Relaxed crystal structures

KMg4Al9Si9O36 (P1), relaxed in r2SCAN:
{"group": "P1", "cell": {"a": 9.456, "b": 9.733, "c": 9.762, "alpha": 60.38, "beta": 89.96, "gamma": 89.97}, "sites": [["K", "1a", 0.0523, 0.0003, 0.0012], ["Mg", "1a", 0.4156, 0.3381, 0.3143], ["Mg", "1a", 0.4151, 0.6701, 0.6595], ["Mg", "1a", 0.9145, 0.3387, 0.3139], ["Mg", "1a", 0.9142, 0.6703, 0.6598], ["Al", "1a", 0.1652, 0.121, 0.2548], ["Al", "1a", 0.165, 0.6327, 0.0983], ["Al", "1a", 0.4148, 0.5059, 0.4873], ["Al", "1a", 0.4159, 0.5004, 0.9928], ["Al", "1a", 0.4158, 0.0043, 0.4894], ["Al", "1a", 0.6647, 0.2602, 0.0996], ["Al", "1a", 0.9141, 0.0046, 0.4876], ["Al", "1a", 0.9136, 0.5006, 0.9928], ["Al", "1a", 0.9146, 0.506, 0.4873], ["Si", "1a", 0.1634, 0.7381, 0.3715], ["Si", "1a", 0.1642, 0.2759, 0.608], ["Si", "1a", 0.1641, 0.384, 0.876], ["Si", "1a", 0.164, 0.9006, 0.7205], ["Si", "1a", 0.6648, 0.1068, 0.6224], ["Si", "1a", 0.6646, 0.3783, 0.7211], ["Si", "1a", 0.6646, 0.6246, 0.2586], ["Si", "1a", 0.6644, 0.7362, 0.8864], ["Si", "1a", 0.6649, 0.8865, 0.3721], ["O", "1a", 0.0156, 0.1476, 0.341], ["O", "1a", 0.0166, 0.5192, 0.1278], ["O", "1a", 0.0227, 0.3522, 0.5032], ["O", "1a", 0.023, 0.4929, 0.8468], ["O", "1a", 0.0238, 0.8685, 0.6422], ["O", "1a", 0.0244, 0.6531, 0.4841], ["O", "1a", 0.1603, 0.234, 0.0493], ["O", "1a", 0.1574, 0.707, 0.2261], ["O", "1a", 0.1595, 0.7965, 0.9074], ["O", "1a", 0.1583, 0.9238, 0.3033], ["O", "1a", 0.1611, 0.0861, 0.681], ["O", "1a", 0.161, 0.3139, 0.7534], ["O", "1a", 0.3056, 0.6562, 0.479], ["O", "1a", 0.3059, 0.4914, 0.8477], ["O", "1a", 0.3059, 0.8685, 0.6445], ["O", "1a", 0.3063, 0.3516, 0.5047], ["O", "1a", 0.3142, 0.5209, 0.1279], ["O", "1a", 0.3145, 0.1461, 0.3415], ["O", "1a", 0.5179, 0.348, 0.1287], ["O", "1a", 0.5242, 0.5171, 0.3365], ["O", "1a", 0.5239, 0.6593, 0.8538], ["O", "1a", 0.5247, 0.1344, 0.517], ["O", "1a", 0.5238, 0.4885, 0.6404], ["O", "1a", 0.5244, 0.8588, 0.4821], ["O", "1a", 0.6658, 0.2362, 0.6792], ["O", "1a", 0.6653, 0.6994, 0.0689], ["O", "1a", 0.6652, 0.7597, 0.3093], ["O", "1a", 0.6654, 0.9269, 0.7722], ["O", "1a", 0.6676, 0.0594, 0.2271], ["O", "1a", 0.667, 0.3061, 0.9046], ["O", "1a", 0.8043, 0.4894, 0.6393], ["O", "1a", 0.8054, 0.8581, 0.4822], ["O", "1a", 0.8049, 0.1337, 0.517], ["O", "1a", 0.8059, 0.5184, 0.3356], ["O", "1a", 0.8055, 0.6598, 0.854], ["O", "1a", 0.8108, 0.3489, 0.1287]]}

Na2CdSiO4 (I-42m), relaxed in r2SCAN:
{"group": "I-42m", "cell": {"a": 4.65, "c": 9.987}, "sites": [["Na", "4d", 0, 0.5, 0.25], ["Cd", "2a", 0, 0, 0], ["Si", "2b", 0, 0, 0.5], ["O", "8i", 0.2002, 0.2002, 0.4014]]}

Na2CdSiO4 (Pc), relaxed in r2SCAN:
{"group": "Pn", "cell": {"a": 7.009, "b": 5.766, "c": 5.431, "beta": 90.33}, "sites": [["Na", "2a", 0.5, 0.1614, 0.99], ["Na", "2a", 0.755, 0.6852, 0.9951], ["Cd", "2a", 0.246, 0.6823, -0.0017], ["Si", "2a", 0.0007, 0.1832, 0.0032], ["O", "2a", 0.9932, 0.1917, 0.3041], ["O", "2a", 0.009, 0.9127, 0.9092], ["O", "2a", 0.1946, 0.3181, 0.9108], ["O", "2a", 0.8057, 0.3058, 0.8956]]}

Na3YSi2O7 (P63), relaxed in r2SCAN:
{"group": "P6_3", "cell": {"a": 9.41, "c": 13.74}, "sites": [["Na", "2a", 0, 0, 0], ["Na", "2b", "1/3", "2/3", 0.226], ["Na", "2b", "1/3", "2/3", 0.7491], ["Na", "6c", 0.0127, 0.3303, 0.913], ["Na", "6c", 0.0147, 0.3302, 0.5883], ["Y", "2a", 0, 0, 0.2502], ["Y", "2b", "1/3", "2/3", 0.5188], ["Y", "2b", "1/3", "2/3", 0.9784], ["Si", "6c", 0.019, 0.3465, 0.1415], ["Si", "6c", 0.0185, 0.3458, 0.3598], ["O", "6c", 0.0483, 0.8491, 0.6385], ["O", "6c", 0.0521, 0.8507, 0.861], ["O", "6c", 0.1033, 0.4167, 0.2509], ["O", "6c", 0.1234, 0.6086, 0.6225], ["O", "6c", 0.1229, 0.6073, 0.8776], ["O", "6c", 0.1677, 0.4366, 0.4374], ["O", "6c", 0.1725, 0.4431, 0.0669]]}
